Relaxed structures from a DFT study of Cl substituting for Al at the metastable form of the coincidence interface of Al-terminated θ-CuAl2(001) with Ta-terminated WC-type TaN(0001)

They can include metastable forms and reference structures, such as a clean host or a free molecule. Learned potentials proposed many of the starting structures, and made any amorphous part.

A periodic cell (Al61ClCu31N45Ta60), relaxed in r2SCAN with the first 48 atoms held:
198
Lattice="6.0007 6.0007 0 -12.0015 6.0007 0 -0.606 -0.1212 23.9864" pbc="T T T"
Cu -1.66 2.664 0.039
Cu 0.031 4.351 0.043
Al -8.391 5.079 0.221
Al -3.814 6.517 0.208
Al -0.982 6.486 0.233
Al 1.763 6.913 0.218
Al -7.09 9.76 0.18
Al -3.794 3.675 0.252
Al -6.525 7.131 0.318
Al -4.448 9.22 0.32
Al 0.665 2.027 0.424
Al 2.387 4.179 0.419
Al 4.504 6.298 0.414
Al -0.2 8.895 1.339
N -9.244 5.205 20.308
N -4.458 6.418 20.344
N -7.236 7.208 20.335
N -5.248 9.198 20.336
N -0.849 2.811 20.407
N -3.647 3.6 20.357
N -6.449 4.395 20.377
N 1.171 4.793 20.398
N -1.64 5.608 20.356
N -12.043 5.995 20.354
N 3.167 6.791 20.399
N 0.359 7.603 20.383
N -10.034 8.004 20.353
N -2.434 8.411 20.378
N -8.046 10.007 20.364
Ta -4.007 1.992 21.831
Ta -2.058 4.021 21.84
Ta -4.83 4.807 21.794
Ta -7.667 5.622 21.779
Ta -0.032 5.969 21.827
Ta -10.415 6.375 21.762
Ta -2.847 6.792 21.793
Ta -8.406 8.381 21.798
Ta -3.663 9.628 21.781
Ta -6.42 10.367 21.802
Ta -1.217 1.165 21.878
Ta 0.796 3.179 21.876
Ta 2.786 5.175 21.927
Ta -5.641 7.603 21.858
Ta -0.816 8.777 21.917
Cu -6.507 4.689 23.848
Cu -2.725 8.471 23.845
Cu -11.469 5.581 23.948
Cu -9.609 7.434 23.943
Cu -8.301 8.496 1.949
Cu -5.83 10.931 1.941
Cu -2.861 2.008 1.976
Cu -5.328 5.366 2.036
Cu 0.602 5.551 1.993
Cu -2.649 8.066 2.06
Al -1.355 3.986 2.432
Al -9.739 6.365 2.526
Al -0.618 1.216 3.028
Al 1.401 3.261 3.016
Al -7.779 4.395 3.19
Al -6.58 7.269 3.244
Al -4.609 9.201 3.239
Al 4.263 4.367 3.328
Al -3.258 5.972 3.325
Al -4.584 3.244 3.358
Al 2.412 6.214 3.446
Al -0.557 7.318 3.414
Cu -8.713 8.164 4.29
Cu -5.581 11.27 4.299
Cu -2.567 2.299 4.361
Cu 0.296 5.191 4.356
Cu -5.638 5.264 4.356
Cu -2.618 8.265 4.438
Al -7.761 6.154 5.536
Al -10.734 7.262 5.509
Al -4.664 7.305 5.473
Al -6.676 9.162 5.478
Al -6.622 3.24 5.578
Al -0.566 3.168 5.578
Al 2.338 4.244 5.595
Al -3.546 4.319 5.642
Al 4.344 6.226 5.563
Al -3.597 10.293 5.605
Al -1.733 6.252 5.708
Al 1.281 7.331 5.688
Cu -5.611 5.305 6.688
Cu -8.777 8.191 6.719
Cu -5.69 11.257 6.726
Cu -2.622 2.236 6.76
Cu 0.303 5.226 6.766
Cu -2.705 8.318 6.956
Al -5.062 8.951 7.597
Al -7.821 10.277 7.801
Al -6.883 7.139 7.923
Al -0.646 7.383 7.946
Al -4.684 3.302 7.96
Al -7.427 4.285 7.966
Al -3.578 6.254 7.987
Al 1.228 3.223 8.143
Al -1.72 4.215 8.054
Al -9.677 6.186 8.063
Al 2.292 6.202 8.08
Al -0.633 1.116 8.214
Cu -2.743 2.22 9.105
Cu -5.559 5.429 9.054
Cu 0.123 5.397 9.126
Cu -3.411 9.74 9.074
Cu -5.718 10.818 9.083
Cu -8.636 8.325 9.157
Al 0.469 7.448 10.598
Al -0.767 2.772 10.671
Al -7.141 7.074 10.725
Al -7.788 10.054 10.722
Al -6.696 4.385 10.805
Al 1.456 4.571 10.834
Al -1.613 5.693 10.762
Al -4.426 6.536 10.795
Al 3.366 6.621 10.829
Al -10.243 7.857 10.833
Al -2.396 8.369 10.827
Al -5.146 9.193 10.846
Al -9.391 5.315 10.882
Cu -0.095 0.14 11.003
Cl -3.641 3.626 11.381
Ta -1.209 1.199 13.146
Ta -4.018 1.952 13.103
Ta 0.784 3.191 13.108
Ta -1.984 3.998 13.115
Ta -4.84 4.81 13.117
Ta 2.803 5.178 13.109
Ta -7.638 5.611 13.088
Ta 0.012 5.98 13.095
Ta -2.811 6.791 13.092
Ta -5.638 7.606 13.083
Ta -8.426 8.405 13.085
Ta -0.813 8.775 13.068
Ta -3.606 9.592 13.147
Ta -6.402 10.393 13.129
Ta -10.419 6.397 13.155
N -0.829 2.812 14.59
N -3.63 3.599 14.563
N -6.436 4.398 14.555
N 1.183 4.796 14.582
N -9.231 5.202 14.588
N -1.616 5.601 14.563
N -12.037 6.003 14.591
N -4.433 6.407 14.561
N 3.172 6.796 14.582
N -7.237 7.212 14.562
N 0.379 7.588 14.564
N -10.026 8.013 14.582
N -2.415 8.392 14.565
N -5.226 9.205 14.579
N -8.024 9.999 14.577
Ta -1.23 1.201 16.031
Ta -4.027 1.996 16.018
Ta 0.773 3.202 16.029
Ta -2.028 3.999 16.019
Ta -4.829 4.797 16.007
Ta 2.773 5.198 16.029
Ta -7.627 5.598 16.005
Ta -0.023 5.996 16.017
Ta -10.43 6.402 16.022
Ta -2.824 6.795 16.008
Ta -5.627 7.598 16.005
Ta -8.427 8.4 16.011
Ta -0.823 8.794 16.008
Ta -3.624 9.595 16.013
Ta -6.428 10.399 16.019
N -0.835 2.804 17.485
N -3.634 3.599 17.467
N -6.433 4.395 17.46
N 1.168 4.802 17.484
N -9.231 5.2 17.456
N -1.631 5.601 17.469
N -12.04 6.005 17.472
N -4.433 6.401 17.458
N 3.166 6.802 17.485
N -7.232 7.202 17.455
N 0.368 7.601 17.473
N -10.036 8.009 17.469
N -2.425 8.398 17.462
N -5.233 9.199 17.459
N -8.037 10.005 17.471
Ta -1.236 1.201 18.947
Ta -4.035 1.996 18.935
Ta 0.764 3.201 18.945
Ta -2.034 3.999 18.931
Ta -4.836 4.797 18.916
Ta 2.766 5.2 18.948
Ta -7.632 5.596 18.903
Ta -0.031 6 18.934
Ta -10.437 6.402 18.905
Ta -2.832 6.8 18.916
Ta -5.634 7.598 18.911
Ta -8.435 8.401 18.914
Ta -0.832 8.798 18.938
Ta -3.631 9.597 18.905
Ta -6.437 10.4 18.916

A periodic cell (Al61ClCu31N45Ta60), relaxed in r2SCAN with the first 48 atoms held:
198
Lattice="6.0007 6.0007 0 -12.0015 6.0007 0 -0.606 -0.1212 23.9864" pbc="T T T"
Cu -1.66 2.664 0.039
Cu 0.031 4.351 0.043
Al -8.391 5.079 0.221
Al -3.814 6.517 0.208
Al -0.982 6.486 0.233
Al 1.763 6.913 0.218
Al -7.09 9.76 0.18
Al -3.794 3.675 0.252
Al -6.525 7.131 0.318
Al -4.448 9.22 0.32
Al 0.665 2.027 0.424
Al 2.387 4.179 0.419
Al 4.504 6.298 0.414
Al -0.2 8.895 1.339
N -9.244 5.205 20.308
N -4.458 6.418 20.344
N -7.236 7.208 20.335
N -5.248 9.198 20.336
N -0.849 2.811 20.407
N -3.647 3.6 20.357
N -6.449 4.395 20.377
N 1.171 4.793 20.398
N -1.64 5.608 20.356
N -12.043 5.995 20.354
N 3.167 6.791 20.399
N 0.359 7.603 20.383
N -10.034 8.004 20.353
N -2.434 8.411 20.378
N -8.046 10.007 20.364
Ta -4.007 1.992 21.831
Ta -2.058 4.021 21.84
Ta -4.83 4.807 21.794
Ta -7.667 5.622 21.779
Ta -0.032 5.969 21.827
Ta -10.415 6.375 21.762
Ta -2.847 6.792 21.793
Ta -8.406 8.381 21.798
Ta -3.663 9.628 21.781
Ta -6.42 10.367 21.802
Ta -1.217 1.165 21.878
Ta 0.796 3.179 21.876
Ta 2.786 5.175 21.927
Ta -5.641 7.603 21.858
Ta -0.816 8.777 21.917
Cu -6.507 4.689 23.848
Cu -2.725 8.471 23.845
Cu -11.469 5.581 23.948
Cu -9.609 7.434 23.943
Cu -5.837 10.945 1.942
Cu -2.871 2.039 1.971
Cu -5.351 5.371 2.043
Cu 0.598 5.567 1.98
Cu -8.315 8.501 1.952
Cu -2.666 8.074 2.057
Al -1.361 4.01 2.455
Al -9.742 6.368 2.52
Al -0.628 1.227 3.016
Al 1.393 3.282 3.01
Al -7.785 4.401 3.186
Al -6.591 7.282 3.248
Al -4.624 9.214 3.241
Al 4.26 4.371 3.328
Al -3.283 5.984 3.334
Al -4.607 3.255 3.371
Al 2.423 6.228 3.416
Al -0.575 7.328 3.405
Cu -2.567 2.329 4.348
Cu 0.31 5.228 4.338
Cu -8.734 8.177 4.296
Cu -5.59 11.29 4.299
Cu -5.659 5.277 4.37
Cu -2.637 8.277 4.431
Al -7.783 6.171 5.534
Al -10.759 7.281 5.545
Al -4.682 7.317 5.483
Al -6.699 9.177 5.489
Al -0.559 3.228 5.551
Al -6.638 3.258 5.585
Al 2.342 4.28 5.578
Al 4.333 6.259 5.558
Al 1.303 7.368 5.648
Al -3.611 10.308 5.607
Al -3.562 4.357 5.658
Al -1.729 6.277 5.704
Cu -2.601 2.291 6.731
Cu -5.633 5.32 6.713
Cu 0.33 5.293 6.747
Cu -8.805 8.225 6.733
Cu -5.718 11.282 6.723
Cu -2.699 8.332 6.929
Al -5.055 9.008 7.587
Al -7.834 10.299 7.809
Al -6.908 7.205 7.875
Al -0.559 7.498 7.894
Al -7.473 4.306 8.003
Al -1.682 4.331 8.001
Al -3.595 6.32 8.009
Al 2.311 6.284 8.043
Al -4.621 3.403 8.055
Al 1.27 3.365 8.149
Al -9.709 6.194 8.096
Al -0.553 1.183 8.242
Cu -2.638 2.298 9.047
Cu -5.638 5.541 9.064
Cu 0.131 5.557 9.124
Cu -3.447 9.71 9.106
Cu -5.739 10.861 9.103
Cu -8.643 8.326 9.201
Al 1.602 1.89 10.723
Al -7.003 7.111 10.673
Al 0.427 7.478 10.748
Al -7.832 10.141 10.706
Al -0.921 2.832 10.787
Al -6.343 4.226 10.842
Al 1.38 4.599 10.841
Al -1.62 5.558 10.822
Al -4.342 6.394 10.844
Al -2.341 8.288 10.786
Al -5.174 9.131 10.788
Cu -0.302 0.242 10.944
Al -3.649 3.569 10.852
Al 3.172 6.775 10.872
Cl -9.227 5.261 11.399
Ta -8.408 8.405 13.042
Ta -4.026 1.969 13.126
Ta 0.765 3.191 13.102
Ta -2.018 3.981 13.112
Ta -4.789 4.777 13.128
Ta 2.792 5.18 13.096
Ta -7.572 5.598 13.108
Ta -0.008 5.973 13.136
Ta -10.441 6.417 13.134
Ta -2.802 6.775 13.115
Ta -5.591 7.592 13.077
Ta -0.804 8.761 13.096
Ta -3.598 9.578 13.125
Ta -6.413 10.388 13.106
Ta -1.232 1.2 13.161
N -7.221 7.211 14.543
N -0.834 2.804 14.6
N -3.627 3.586 14.592
N -6.419 4.391 14.566
N 1.181 4.788 14.584
N -9.221 5.203 14.566
N -1.621 5.597 14.588
N -12.033 6.003 14.58
N -4.422 6.402 14.579
N 3.165 6.791 14.596
N 0.37 7.584 14.594
N -10.023 8.008 14.557
N -2.417 8.391 14.571
N -5.217 9.201 14.561
N -8.023 9.992 14.555
Ta -1.229 1.195 16.035
Ta -4.028 1.989 16.032
Ta 0.775 3.196 16.025
Ta -2.026 3.993 16.03
Ta -4.824 4.792 16.019
Ta 2.774 5.191 16.026
Ta -7.622 5.597 16
Ta -0.024 5.99 16.03
Ta -10.425 6.4 16.009
Ta -2.823 6.793 16.021
Ta -5.622 7.597 16.003
Ta -8.423 8.396 15.994
Ta -0.823 8.793 16.019
Ta -3.62 9.596 16.007
Ta -6.424 10.396 16.006
N -9.229 5.2 17.448
N -7.231 7.202 17.45
N -0.832 2.799 17.487
N -3.633 3.595 17.479
N -6.432 4.395 17.466
N 1.171 4.796 17.486
N -1.63 5.598 17.479
N -12.036 6 17.466
N -4.433 6.4 17.464
N 3.167 6.795 17.489
N 0.367 7.598 17.483
N -10.031 8.005 17.46
N -2.427 8.4 17.468
N -5.232 9.2 17.454
N -8.034 10 17.462
Ta -1.234 1.198 18.947
Ta -4.034 1.993 18.94
Ta 0.766 3.198 18.944
Ta -2.033 3.996 18.935
Ta -4.835 4.796 18.92
Ta 2.768 5.197 18.947
Ta -7.631 5.596 18.901
Ta -0.03 5.997 18.939
Ta -10.435 6.401 18.9
Ta -2.832 6.8 18.92
Ta -5.634 7.599 18.909
Ta -8.433 8.4 18.908
Ta -0.832 8.797 18.941
Ta -3.631 9.597 18.903
Ta -6.435 10.399 18.912

A slab (Al61ClCu31N45Ta60), relaxed in r2SCAN with the first 48 atoms held:
198
Lattice="6.0007 6.0007 0 -12.0015 6.0007 0 0 0 35.87" pbc="T T F"
N 1.967 2.003 13.746
N -9.244 5.205 13.701
N -1.64 5.608 13.749
N 5.959 5.995 13.748
N -4.458 6.418 13.737
N -7.236 7.208 13.728
N -5.248 9.198 13.729
N -0.849 2.811 13.8
N -3.647 3.6 13.75
N 3.955 4.006 13.758
N -6.449 4.395 13.77
N 1.171 4.793 13.791
N 3.167 6.791 13.792
N 0.359 7.603 13.777
N -2.434 8.411 13.771
Ta -2.058 4.021 15.233
Ta -4.83 4.807 15.187
Ta -7.667 5.622 15.172
Ta -0.032 5.969 15.22
Ta -10.415 6.375 15.155
Ta -2.847 6.792 15.186
Ta 1.994 7.993 15.224
Ta -8.406 8.381 15.191
Ta -3.663 9.628 15.174
Ta -6.42 10.367 15.196
Ta -1.217 1.165 15.271
Ta 0.796 3.179 15.269
Ta 2.786 5.175 15.32
Ta -5.641 7.603 15.251
Ta -0.816 8.777 15.311
Cu -6.507 4.689 17.241
Cu -2.725 8.471 17.238
Cu -9.609 7.434 17.337
Cu -5.468 11.582 17.341
Cu -2.266 2.542 17.418
Cu -0.575 4.23 17.422
Al -4.4 3.554 17.631
Al -8.997 4.958 17.6
Al -4.42 6.395 17.588
Al -1.588 6.365 17.612
Al 1.157 6.792 17.597
Al -7.696 9.639 17.56
Al -7.13 7.01 17.697
Al -5.054 9.099 17.7
Al 0.059 1.906 17.804
Al 1.781 4.058 17.799
Al 3.898 6.176 17.794
Al -0.806 8.773 18.719
Cl 0.335 7.626 4.646
Ta -1.242 1.203 6.521
Ta -3.988 2.01 6.499
Ta 0.758 3.203 6.521
Ta -2.037 3.999 6.526
Ta -4.832 4.82 6.515
Ta 2.776 5.186 6.523
Ta -7.646 5.609 6.505
Ta -0.049 5.949 6.499
Ta -10.448 6.408 6.502
Ta -2.859 6.793 6.515
Ta -5.643 7.604 6.498
Ta -8.449 8.404 6.505
Ta -0.882 8.844 6.495
Ta -3.647 9.606 6.505
Ta -6.443 10.41 6.505
N 0.358 7.604 7.949
N 1.957 2.005 7.983
N -0.841 2.802 7.996
N -3.64 3.603 7.984
N 3.953 4.008 7.982
N -6.446 4.409 7.976
N 1.159 4.798 7.988
N -9.247 5.207 7.975
N -1.642 5.601 7.984
N 5.956 6.005 7.984
N -4.44 6.401 7.98
N 3.163 6.803 7.988
N -7.245 7.209 7.975
N -2.447 8.407 7.975
N -5.248 9.207 7.975
Ta -1.238 1.199 9.421
Ta 0.762 3.199 9.421
Ta -2.035 3.996 9.42
Ta -4.837 4.794 9.407
Ta 2.76 5.202 9.418
Ta -7.638 5.599 9.399
Ta -0.036 6.001 9.407
Ta -10.44 6.4 9.401
Ta -2.833 6.798 9.407
Ta -5.638 7.599 9.398
Ta 1.961 7.998 9.407
Ta -8.439 8.401 9.403
Ta -0.835 8.797 9.402
Ta -3.637 9.6 9.399
Ta -6.44 10.401 9.404
N -9.241 5.202 10.848
N 1.957 2.006 10.861
N -0.841 2.802 10.882
N -3.642 3.597 10.868
N 3.956 4.006 10.864
N -6.441 4.396 10.86
N 1.16 4.804 10.88
N -1.636 5.603 10.868
N 5.955 6.004 10.861
N -4.44 6.401 10.856
N 3.159 6.802 10.88
N -7.24 7.203 10.852
N 0.36 7.602 10.868
N -2.435 8.402 10.86
N -5.242 9.202 10.852
Ta -1.24 1.201 12.339
Ta 0.761 3.201 12.338
Ta -2.038 3.999 12.326
Ta -4.84 4.797 12.311
Ta 2.762 5.2 12.34
Ta -7.636 5.597 12.296
Ta -0.035 6 12.327
Ta -10.441 6.402 12.295
Ta -2.836 6.801 12.311
Ta -5.638 7.6 12.304
Ta 1.962 7.997 12.328
Ta -8.439 8.402 12.306
Ta -0.837 8.798 12.331
Ta -3.636 9.598 12.296
Ta -6.441 10.4 12.307
Cu -3.451 1.908 19.345
Cu 0.044 5.408 19.347
Cu -8.823 8.348 19.327
Cu -6.387 10.784 19.322
Cu -5.915 5.186 19.439
Cu -3.228 7.897 19.443
Al -1.911 3.865 19.822
Al -10.277 6.237 19.876
Al -1.157 1.063 20.376
Al 0.886 3.121 20.379
Al -8.305 4.286 20.584
Al -7.083 7.114 20.629
Al -5.152 9.066 20.637
Al 3.762 4.206 20.741
Al -3.85 5.815 20.718
Al -1.123 7.139 20.75
Al -5.173 3.092 20.756
Al 1.908 6.053 20.751
Cu -3.082 2.169 21.7
Cu -0.202 5.061 21.705
Cu -9.193 8.024 21.66
Cu -6.068 11.155 21.683
Cu -6.145 5.125 21.805
Cu -3.153 8.124 21.799
Al 0.811 1.146 22.899
Al -1.081 3.052 22.921
Al 1.871 4.142 22.905
Al 3.865 6.1 22.923
Al -7.08 9.078 22.945
Al -8.199 6.053 23.004
Al -2.2 6.071 23.045
Al -5.187 7.149 22.972
Al 0.803 7.182 22.996
Al -1.116 9.105 22.989
Al -4.105 10.18 23.008
Al -4.079 4.174 23.06
Cu -3.117 2.104 24.131
Cu -0.155 5.114 24.123
Cu -9.165 8.126 24.059
Cu -6.137 5.126 24.222
Cu -3.16 8.132 24.173
Cu -6.142 11.126 24.158
Al 3.8 4.154 25.23
Al -1.105 1.136 25.294
Al -5.151 3.073 25.345
Al 0.78 3.06 25.251
Al -2.183 4.136 25.311
Al -10.126 6.094 25.306
Al 1.893 6.075 25.267
Al -7.087 7.204 25.284
Al -1.07 7.213 25.332
Al -8.188 4.197 25.375
Al -4.088 6.083 25.381
Al -5.199 9.115 25.372
Cu -9.158 8.14 26.507
Cu -3.141 8.145 26.536
Cu -0.165 5.162 26.58
Cu -3.066 2.066 26.697
Cu -6.123 5.134 26.694
Cu -6.175 11.164 26.744
Al 3.302 5.528 27.538
Al 0.725 7.308 27.5
Al -7.034 8.957 27.503
Al -4.059 4.206 27.596
Al -8.103 6.161 27.614
Cu -0.969 1.281 27.797
Al 1.374 3.655 27.831
Al -2.136 6.239 27.779
Al -5.118 7.148 27.811
Al -1.164 9.136 27.808
Al -4.059 10.139 27.763
Al -1.462 3.61 27.931
Al -10.645 6.814 27.934
Al -3.158 8.174 29.302

A slab (Al62Cu31N45Ta60), relaxed in r2SCAN with the first 48 atoms held:
198
Lattice="6.0007 6.0007 0 -12.0015 6.0007 0 0 0 35.87" pbc="T T F"
N 1.967 2.003 13.746
N -9.244 5.205 13.701
N -1.64 5.608 13.749
N 5.959 5.995 13.748
N -4.458 6.418 13.737
N -7.236 7.208 13.728
N -5.248 9.198 13.729
N -0.849 2.811 13.8
N -3.647 3.6 13.75
N 3.955 4.006 13.758
N -6.449 4.395 13.77
N 1.171 4.793 13.791
N 3.167 6.791 13.792
N 0.359 7.603 13.777
N -2.434 8.411 13.771
Ta -2.058 4.021 15.233
Ta -4.83 4.807 15.187
Ta -7.667 5.622 15.172
Ta -0.032 5.969 15.22
Ta -10.415 6.375 15.155
Ta -2.847 6.792 15.186
Ta 1.994 7.993 15.224
Ta -8.406 8.381 15.191
Ta -3.663 9.628 15.174
Ta -6.42 10.367 15.196
Ta -1.217 1.165 15.271
Ta 0.796 3.179 15.269
Ta 2.786 5.175 15.32
Ta -5.641 7.603 15.251
Ta -0.816 8.777 15.311
Cu -6.507 4.689 17.241
Cu -2.725 8.471 17.238
Cu -9.609 7.434 17.337
Cu -5.468 11.582 17.341
Cu -2.266 2.542 17.418
Cu -0.575 4.23 17.422
Al -4.4 3.554 17.631
Al -8.997 4.958 17.6
Al -4.42 6.395 17.588
Al -1.588 6.365 17.612
Al 1.157 6.792 17.597
Al -7.696 9.639 17.56
Al -7.13 7.01 17.697
Al -5.054 9.099 17.7
Al 0.059 1.906 17.804
Al 1.781 4.058 17.799
Al 3.898 6.176 17.794
Al -0.806 8.773 18.719
Ta -1.244 1.205 6.514
Ta 0.756 3.205 6.514
Ta -2.042 4.003 6.514
Ta -4.841 4.802 6.507
Ta 2.757 5.206 6.515
Ta -7.642 5.603 6.5
Ta -0.041 6.003 6.515
Ta -10.445 6.406 6.503
Ta -2.84 6.802 6.507
Ta -5.642 7.604 6.5
Ta 1.959 8.003 6.515
Ta -8.445 8.406 6.504
Ta -0.84 8.802 6.508
Ta -3.642 9.604 6.5
Ta -6.445 10.406 6.504
N 1.955 2.007 7.98
N -0.843 2.804 7.99
N -3.642 3.602 7.987
N 3.955 4.007 7.981
N -6.442 4.402 7.979
N 1.157 4.805 7.99
N -9.245 5.205 7.973
N -1.641 5.603 7.987
N 5.955 6.007 7.98
N -4.442 6.403 7.978
N 3.157 6.805 7.991
N -7.245 7.206 7.974
N 0.358 7.604 7.988
N -2.441 8.404 7.979
N -5.245 9.206 7.974
Ta -1.239 1.199 9.416
Ta 0.762 3.2 9.416
Ta -2.037 3.998 9.415
Ta -4.837 4.797 9.406
Ta 2.762 5.2 9.417
Ta -7.637 5.598 9.396
Ta -0.036 5.998 9.416
Ta -10.44 6.4 9.399
Ta -2.836 6.798 9.406
Ta -5.637 7.599 9.397
Ta 1.964 7.998 9.416
Ta -8.439 8.401 9.401
Ta -0.836 8.798 9.41
Ta -3.637 9.599 9.396
Ta -6.439 10.401 9.402
N -9.241 5.201 10.847
N 1.957 2.006 10.859
N -0.841 2.802 10.879
N -3.64 3.599 10.87
N 3.957 4.005 10.863
N -6.441 4.397 10.861
N 1.161 4.802 10.88
N -1.638 5.601 10.87
N 5.955 6.005 10.86
N -4.441 6.402 10.858
N 3.16 6.801 10.881
N -7.241 7.203 10.851
N 0.36 7.602 10.876
N -2.437 8.402 10.862
N -5.242 9.202 10.852
Ta -1.239 1.201 12.338
Ta 0.761 3.2 12.337
Ta -2.038 3.998 12.325
Ta -4.84 4.797 12.311
Ta 2.762 5.199 12.34
Ta -7.637 5.597 12.295
Ta -0.035 6 12.329
Ta -10.441 6.402 12.293
Ta -2.837 6.801 12.311
Ta -5.639 7.6 12.303
Ta 1.962 7.996 12.33
Ta -8.439 8.402 12.305
Ta -0.837 8.799 12.333
Ta -3.636 9.598 12.296
Ta -6.441 10.4 12.306
Cu -3.455 1.91 19.343
Cu 0.056 5.403 19.349
Cu -8.829 8.345 19.336
Cu -6.383 10.786 19.32
Cu -5.913 5.188 19.435
Cu -3.227 7.889 19.439
Al -1.91 3.872 19.813
Al -10.272 6.234 19.886
Al -1.153 1.065 20.375
Al 0.887 3.121 20.398
Al -8.299 4.3 20.589
Al -7.077 7.12 20.624
Al -5.146 9.07 20.637
Al 3.772 4.208 20.738
Al -3.841 5.808 20.712
Al -1.117 7.132 20.747
Al -5.174 3.095 20.76
Al 1.919 6.051 20.754
Cu -3.068 2.177 21.692
Cu -0.19 5.064 21.715
Cu -9.175 8.037 21.686
Cu -6.056 11.165 21.678
Cu -6.133 5.137 21.802
Cu -3.146 8.127 21.787
Al 0.821 1.155 22.899
Al -1.072 3.062 22.935
Al 1.881 4.154 22.915
Al 3.871 6.101 22.914
Al -7.064 9.095 22.944
Al -8.177 6.063 23.007
Al -2.185 6.065 23.044
Al -5.181 7.16 22.966
Al 0.807 7.182 22.985
Al -1.1 9.116 22.976
Al -4.083 10.198 22.994
Al -4.078 4.187 23.057
Cu -3.122 2.121 24.118
Cu -9.153 8.133 24.087
Cu -3.133 8.136 24.144
Cu -6.129 5.148 24.229
Cu -0.142 5.12 24.15
Cu -6.118 11.142 24.154
Al 3.822 4.174 25.216
Al -1.116 1.146 25.264
Al -5.155 3.078 25.336
Al 0.792 3.076 25.265
Al -2.172 4.142 25.333
Al -10.109 6.105 25.334
Al 1.907 6.085 25.256
Al -7.077 7.22 25.326
Al -1.054 7.209 25.331
Al -8.183 4.206 25.355
Al -4.067 6.086 25.364
Al -5.166 9.138 25.352
Cu -3.104 8.149 26.5
Cu -9.163 8.168 26.493
Cu -0.145 5.155 26.632
Cu -3.073 2.075 26.673
Cu -6.142 5.169 26.705
Cu -6.157 11.203 26.725
Al 3.309 5.512 27.518
Al 0.742 7.306 27.509
Al -6.964 9.028 27.535
Al -4.116 4.191 27.608
Cu -0.938 1.336 27.738
Al -8.099 6.175 27.699
Al -4.077 10.097 27.717
Al -2.151 6.238 27.752
Al -5.045 7.144 27.76
Al -1.148 9.151 27.777
Al 1.147 3.496 27.945
Al -1.565 3.626 27.98
Al -10.64 6.752 28.049
Al -8.852 8.396 29.213
Al -3.138 8.19 29.292
